Relaxed structures from a DFT study of a Si dangling bond (backed by three Si) near the interface of Al2O3 on Si(001)

They can include metastable forms and reference structures, such as a clean host or a free molecule. Learned potentials proposed many of the starting structures, and made any amorphous part.

A periodic cell (Al108H7O186Si208, charge +1), relaxed in HSE06:
509
Lattice="10.8885 10.8885 0 -10.8885 10.8885 0 0.0498 0.3116 31.9149" pbc="T T T"
O 1.427 4.227 0.085
O -6.869 7.087 0.132
O 4.02 7.087 0.132
O 1.429 15.113 0.086
Si 0.222 5.287 0.545
Si -5.793 5.918 0.539
Si 5.097 5.919 0.54
Si -4.888 10.422 0.505
Si 6.001 10.422 0.505
Si 0.223 16.175 0.544
Si -2.519 2.58 0.553
Si -2.518 13.471 0.554
Si -0.196 0.453 0.684
Si 2.544 3.178 0.726
Si -7.865 8.243 0.73
Si 3.024 8.243 0.73
Si -3.159 8.765 0.665
Si 7.728 8.765 0.665
Si -0.196 11.345 0.685
Si 2.544 14.065 0.729
Si 1.37 6.953 1.821
Si -4.017 12.222 1.842
Si 6.871 12.221 1.842
Si 1.371 17.84 1.822
Si -1.337 4.165 1.891
Si -4.098 6.974 1.85
Si 6.79 6.974 1.852
Si -1.398 9.708 1.893
Si 9.49 9.706 1.893
Si -1.336 15.054 1.894
Si 1.417 1.546 1.987
Si 4.1 4.337 1.989
Si -6.587 9.667 2.005
Si 4.302 9.668 2.005
Si 1.416 12.435 1.991
Si 4.1 15.225 1.99
Si -2.697 5.592 3.176
Si 0.028 8.316 3.184
Si -8.05 11.036 3.246
Si 2.838 11.036 3.248
Si -5.373 13.722 3.156
Si 5.516 13.722 3.157
Si -2.696 16.481 3.178
Si 0.029 19.204 3.183
Si -0.005 2.857 3.339
Si 2.703 5.655 3.321
Si -0.005 13.745 3.344
Si 2.703 16.543 3.322
Si -5.355 8.265 3.384
Si 5.533 8.266 3.385
Si -2.685 11.028 3.359
Si 8.203 11.028 3.358
Si -4.037 4.212 4.551
Si -1.336 6.957 4.567
Si -9.471 9.668 4.56
Si 1.416 9.668 4.561
Si -6.734 12.423 4.602
Si 4.156 12.424 4.603
Si -4.038 15.1 4.551
Si -1.335 17.846 4.567
Si -1.329 1.5 4.697
Si 1.378 4.245 4.652
Si -6.787 6.954 4.684
Si 4.1 6.955 4.684
Si -4.01 9.639 4.711
Si 6.879 9.641 4.71
Si -1.329 12.385 4.702
Si 1.38 15.133 4.655
Si 0.072 0.122 5.971
Si -2.7 2.891 5.991
Si 2.77 2.872 5.971
Si -5.397 5.555 5.957
Si 0.018 5.614 5.979
Si 5.49 5.556 5.956
Si -8.142 8.334 5.992
Si -2.644 8.28 6.021
Si 2.745 8.334 5.993
Si -5.4 11.046 5.994
Si 0.072 11.005 5.977
Si 5.489 11.046 5.995
Si -2.7 13.78 5.992
Si 2.772 13.759 5.974
Si 0.019 16.504 5.98
Si -2.644 19.171 6.019
Si 1.416 1.495 7.333
Si -1.328 4.244 7.345
Si 4.132 4.221 7.329
Si -4.039 6.915 7.339
Si 6.848 6.918 7.336
Si 1.396 6.962 7.346
Si -6.773 9.682 7.347
Si 4.114 9.684 7.346
Si 1.417 12.382 7.334
Si -1.328 15.134 7.344
Si 4.137 15.109 7.331
Si 1.398 17.852 7.347
Si -1.278 20.552 7.344
Si -1.28 9.654 7.353
Si -4.04 12.404 7.359
Si 6.85 12.405 7.359
Si 0.039 2.858 8.687
Si -2.676 5.584 8.722
Si 2.781 5.59 8.684
Si -5.4 8.302 8.687
Si 0.057 8.31 8.729
Si 5.486 8.304 8.684
Si -8.129 11.028 8.713
Si -2.649 11.029 8.693
Si 2.758 11.027 8.716
Si 8.24 11.029 8.691
Si 0.038 13.747 8.684
Si -5.408 13.769 8.703
Si 5.482 13.766 8.709
Si -2.678 16.478 8.717
Si 2.782 16.475 8.683
Si 0.058 19.212 8.718
Si 1.41 4.224 10.028
Si -4.012 9.656 10.037
Si 6.871 9.662 10.034
Si -6.759 12.391 10.038
Si 4.125 12.394 10.043
Si 1.41 15.112 10.026
Si -1.308 1.499 10.084
Si -4.032 4.222 10.073
Si -6.744 6.933 10.064
Si 4.14 6.939 10.063
Si -1.317 6.958 10.072
Si -9.484 9.672 10.094
Si 1.399 9.672 10.094
Si -1.309 12.391 10.082
Si -4.036 15.115 10.065
Si -1.319 17.867 10.053
Si -2.705 2.837 11.444
Si 2.763 2.855 11.382
Si -5.346 5.604 11.443
Si 0.056 5.582 11.395
Si -8.119 8.285 11.417
Si -2.667 8.314 11.444
Si 2.766 8.29 11.418
Si 8.211 8.316 11.437
Si -5.354 11.059 11.364
Si 5.525 11.053 11.366
Si -2.702 13.745 11.431
Si 2.748 13.733 11.39
Si -5.346 16.502 11.437
Si 0.05 16.493 11.361
Si 0.036 0.133 11.477
Si 0.035 11.027 11.474
Si -1.339 4.241 12.733
Si -6.678 9.658 12.664
Si 4.184 9.68 12.673
Si -6.714 15.071 12.692
Si 4.167 15.062 12.693
Si -1.342 15.176 12.699
Si 1.387 6.932 12.781
Si -1.359 9.682 12.848
Si 9.523 9.678 12.845
Si -9.45 12.391 12.797
Si -4.042 12.368 12.825
Si 1.407 12.405 12.811
Si 6.831 12.364 12.836
Si 1.391 17.808 12.77
Si -3.968 6.947 12.851
Si -3.983 17.852 12.855
Si 2.842 5.532 14.003
Si -7.986 10.999 14.048
Si 2.827 16.401 14.01
Si 0.007 2.896 14.111
Si -5.336 8.409 14.108
Si 5.526 8.419 14.104
Si 2.861 10.989 14.059
Si -0.045 13.829 14.054
Si -0.024 19.138 14.143
Si -2.591 5.556 14.234
Si -0.002 8.278 14.161
Si 5.448 13.742 14.168
Si -5.41 13.762 14.152
Si -2.603 16.457 14.218
Si -2.726 11.038 14.272
Si 8.14 11.011 14.277
Si -6.721 6.959 15.255
Si 4.159 6.97 15.272
Si -9.421 9.624 15.309
Si 1.469 4.222 15.374
Si 1.446 9.669 15.362
Si 1.441 15.077 15.357
Si -6.741 12.368 15.543
Si -1.384 12.544 15.517
Si -4.035 15.084 15.528
Si 6.829 15.086 15.52
Si -1.451 1.633 15.574
Si 4.093 12.363 15.558
Si -1.282 6.948 15.676
Si -4.104 9.687 15.711
Si 6.754 9.682 15.722
Si -1.294 17.828 15.681
Si 0.574 0.703 16.039
Si 0.47 11.491 16.403
Si 5.704 5.894 16.64
Si 2.677 8.139 16.621
Si -8.65 13.23 16.555
Si 2.154 13.179 16.569
Si 2.702 19.01 16.621
Si -5.183 5.904 16.651
Si 0.52 16.698 16.746
Si 0.515 5.822 16.765
Si -2.903 8.106 17.026
Si -2.919 13.615 17.044
Si -2.92 18.992 17.024
Si -5.272 11.321 17.093
Si 5.581 11.325 17.099
Si 7.903 13.645 17.077
O 1.569 17.923 17.118
O 1.571 7.024 17.158
O -4.025 6.913 17.272
O -4.031 17.793 17.276
O -3.906 12.27 17.507
O 6.945 12.29 17.511
H 4.931 5.327 17.761
O -7.31 8.742 17.806
O 3.587 8.723 17.803
H 0.155 11.201 17.831
H 4.934 16.234 17.776
O 2.167 2.315 18.204
O 0.414 5.054 18.206
O 2.178 13.262 18.228
O 0.446 15.952 18.199
O -2.36 8.754 18.392
O 8.508 8.763 18.386
O -2.621 3.372 18.487
O -2.591 14.235 18.471
O -5.693 11.278 18.717
O 5.19 11.267 18.733
O -9.583 10.108 19.141
Al 1.02 3.645 19.247
O 1.485 10.043 19.293
Al -9.281 11.773 19.314
Al 1.607 11.753 19.288
Al 1.058 14.534 19.253
Al -3.852 11.784 19.409
Al 7.001 11.775 19.426
Al -7.135 8.248 19.451
Al 3.73 8.264 19.458
O 0.304 2.058 19.622
O 2.478 4.649 19.592
O -5.449 7.606 19.602
O 5.427 7.612 19.606
O -2.099 11.498 19.609
O 8.759 11.5 19.594
O 2.491 15.583 19.613
O 0.343 12.955 19.684
Al 1.153 6.053 19.765
O -5.507 15.6 19.821
O 5.401 15.594 19.835
Al 1.145 16.958 19.751
O -2.974 5.616 19.873
Al -2.241 9.636 19.932
Al 8.622 9.634 19.928
O -2.981 16.498 19.861
O 2.242 7.474 19.999
Al -4.644 17.037 20.048
O 2.22 18.414 19.952
Al -4.633 6.149 20.06
O -0.201 7.206 20.105
Al -3.237 14.664 20.148
O -0.216 18.113 20.074
Al -3.267 3.781 20.171
O -3.985 10.165 20.291
O 6.894 10.162 20.319
O -4.303 13.193 20.306
O 6.569 13.192 20.319
Al 0.813 19.711 20.298
Al 0.854 8.788 20.363
Al -6.425 11.097 20.407
Al 4.429 11.094 20.424
O -7.998 11.903 20.514
O 2.894 11.952 20.503
Al -1.072 1.597 20.615
Al 3.884 4.421 20.58
O 0.262 4.678 20.578
Al -1.051 12.49 20.633
Al 3.895 15.323 20.593
O 0.254 15.588 20.561
Al -1.772 6.636 20.713
O -6.599 9.403 20.675
O 4.278 9.399 20.698
Al -1.773 17.516 20.702
O -0.724 9.622 20.813
O -0.751 20.521 20.807
Al -4.85 8.713 20.97
Al 6.018 8.704 20.979
O -2.818 8.113 21.087
O -2.821 18.991 21.082
O -1.826 3.126 21.159
O -1.814 14.018 21.162
O -6.754 13.905 21.611
O 4.127 13.93 21.642
O -4.781 6.623 21.797
O 6.101 6.619 21.79
O -5.65 11.62 21.913
O 5.227 11.622 21.92
O -0.246 0.933 22.006
O 3.402 5.484 22.008
O -0.27 11.815 22.041
O -3.955 14.947 22.047
O 3.409 16.4 22.013
O 1.373 9.204 22.118
Al -8.064 12.78 22.067
Al 2.797 12.808 22.055
Al -5.03 13.392 22.059
Al 5.845 13.388 22.074
O 6.93 14.947 22.056
Al -0.439 15.323 22.145
O 1.377 20.12 22.065
Al -0.458 4.44 22.153
O -1.807 5.691 22.236
O -1.8 16.577 22.228
O 1.542 3.104 22.374
O 1.52 14.026 22.36
Al -0.249 10.033 22.522
Al -0.252 20.928 22.504
O -4.667 9.145 22.732
O 6.209 9.139 22.739
Al 4.65 6.459 22.756
Al 4.656 17.366 22.765
Al -2.684 8.447 22.897
Al 8.21 8.444 22.885
Al -4.218 10.936 22.914
Al 6.663 10.929 22.906
O -3.522 12.563 22.903
O 7.363 12.558 22.904
Al -2.563 3.116 22.971
Al 2.171 4.634 22.984
Al -2.558 14.013 22.967
Al 2.177 15.54 22.981
O 0.724 16.499 23.048
Al -3.663 5.576 23.109
O 0.719 5.599 23.057
Al -3.663 16.464 23.099
O -6.908 7.983 23.244
O -0.895 8.301 23.185
O 8.347 10.217 23.238
O -0.889 19.197 23.172
O 3.979 7.955 23.264
O -2.536 10.22 23.251
O -8.708 11.76 23.327
O 2.163 11.794 23.326
O -0.814 3.156 23.43
Al -8.468 8.791 23.381
Al 2.428 8.764 23.412
O -0.814 14.053 23.439
Al 0.432 1.792 23.502
Al 0.422 12.685 23.518
Al 0.017 17.883 23.941
Al 0.018 6.99 23.953
O -3.236 7.15 23.962
O -5.598 13.62 23.961
O 5.3 13.622 23.97
O -5.398 16.449 23.982
O 5.488 16.456 23.988
O -3.232 18.039 23.953
O -0.145 10.828 24.243
O -0.159 21.731 24.218
O -2.922 4.349 24.306
Al -5.912 9.182 24.277
Al 4.981 9.178 24.273
O -2.925 15.241 24.301
O 2.992 4.14 24.439
O 2.992 15.025 24.433
O -5.16 10.83 24.492
O 5.735 10.828 24.495
O 1.465 18.746 24.548
O 1.468 7.839 24.578
O -7.689 9.754 24.718
O 3.206 9.768 24.7
Al -6.133 15.09 24.709
Al 4.754 15.091 24.709
Al -1.756 10.482 24.84
Al 9.124 10.488 24.827
Al -8.728 11.336 25.088
Al 2.156 11.333 25.081
Al -5.798 12.317 25.091
Al 5.088 12.312 25.091
O 1.06 2.055 25.281
O 1.051 12.943 25.295
O -0.621 6.146 25.36
O -0.619 17.038 25.35
Al -2.01 5.063 25.597
Al 7.4 7.683 25.645
O -5.179 8.294 25.641
O 5.709 8.291 25.643
Al -2.007 15.953 25.587
Al -3.489 7.683 25.655
O -2.332 9.045 25.692
O 8.553 9.049 25.683
O -7.428 12.463 25.686
O 3.456 12.462 25.681
Al 2.336 3.149 25.854
Al 2.334 14.036 25.852
Al 1.999 8.433 26.206
O -2.345 11.484 26.189
O 8.543 11.488 26.183
Al 2.01 19.333 26.177
O -3.158 6.099 26.442
O -9.446 10.229 26.43
O 1.452 10.22 26.437
O -3.155 16.989 26.435
O -6.383 15.231 26.483
O 4.504 15.233 26.482
O 1.859 4.892 26.594
O -5.003 12.904 26.567
O 5.881 12.903 26.568
O 1.859 15.781 26.584
O 3.475 18.324 26.747
O -1.014 4.221 26.814
O 3.472 7.436 26.758
O -1.012 15.113 26.808
Al 0.283 5.742 26.924
Al 0.285 16.635 26.915
Al 3.412 5.703 27.066
Al 3.408 16.593 27.062
O 0.801 7.516 27.185
Al -3.528 12.257 27.193
Al 7.358 12.256 27.189
O 0.809 18.412 27.163
Al 8.233 9.759 27.347
Al -5.696 8.113 27.416
Al 5.198 8.113 27.418
Al -2.655 9.759 27.353
O -3.63 8.287 27.659
O 7.261 8.287 27.658
Al -10.468 10.862 27.748
Al 0.424 10.861 27.749
O -8.124 13.767 27.723
Al -6.145 13.756 27.688
O 2.765 13.769 27.722
Al 4.741 13.756 27.686
O -0.944 9.728 27.939
O -0.945 20.616 27.932
Al -1.212 2.982 28.002
Al -1.206 13.872 27.997
Al -3.265 6.589 28.168
O -3.827 10.884 28.226
O 7.062 10.883 28.222
O -2.915 13.537 28.181
O 7.968 13.535 28.181
Al -3.259 17.478 28.16
O -0.263 1.524 28.333
O -5.223 6.547 28.263
O 5.667 6.544 28.259
O -0.26 12.413 28.332
O -6.189 9.426 28.381
O 4.702 9.423 28.384
O -1.449 6.893 28.54
Al -0.247 8.139 28.479
O -1.439 17.779 28.524
Al -0.239 19.028 28.46
O 0.514 5.231 28.685
O 0.52 16.123 28.678
Al 1.915 4.2 28.816
O 3.335 5.274 28.839
O -6.442 12.245 28.788
O 4.446 12.243 28.788
Al 1.917 15.089 28.816
O 3.332 16.166 28.835
O -9.08 10.953 28.937
O 1.809 10.952 28.94
Al -8.171 12.438 28.953
Al 2.718 12.438 28.952
O -5.267 14.671 28.959
O 5.616 14.671 28.959
Al -5.424 10.749 29.133
Al 5.466 10.749 29.132
O -2.918 5.226 29.291
O -2.913 16.119 29.288
Al 5.016 5.404 29.418
Al 5.012 16.292 29.418
Al -3.584 14.532 29.536
Al 7.298 14.528 29.537
Al -1.069 5.413 29.626
Al -1.062 16.305 29.619
O -0.98 3.514 29.686
O -0.975 14.406 29.681
O 1.658 2.714 29.868
O 0.558 8.615 29.872
O 1.659 13.604 29.868
O 0.564 19.501 29.857
Al -0.017 2.087 30.174
Al -0.016 12.977 30.173
Al -9.483 9.953 30.378
Al 1.406 9.956 30.384
O -5.18 10.903 30.852
O 5.712 10.905 30.851
O -10.479 11.34 31.04
O 0.412 11.344 31.043
O -5.37 16.456 31.039
O 5.516 16.454 31.039
O -0.595 6.005 31.18
H -2.682 8.696 31.201
H 8.205 8.694 31.202
O -3.344 14.063 31.162
O 7.541 14.058 31.162
O -0.59 16.892 31.177
O -8.29 9.603 31.522
O 2.602 9.605 31.523
H -7.5 13.741 31.557
H 3.387 13.736 31.56
O -1.097 1.996 31.892
O -1.097 12.888 31.892
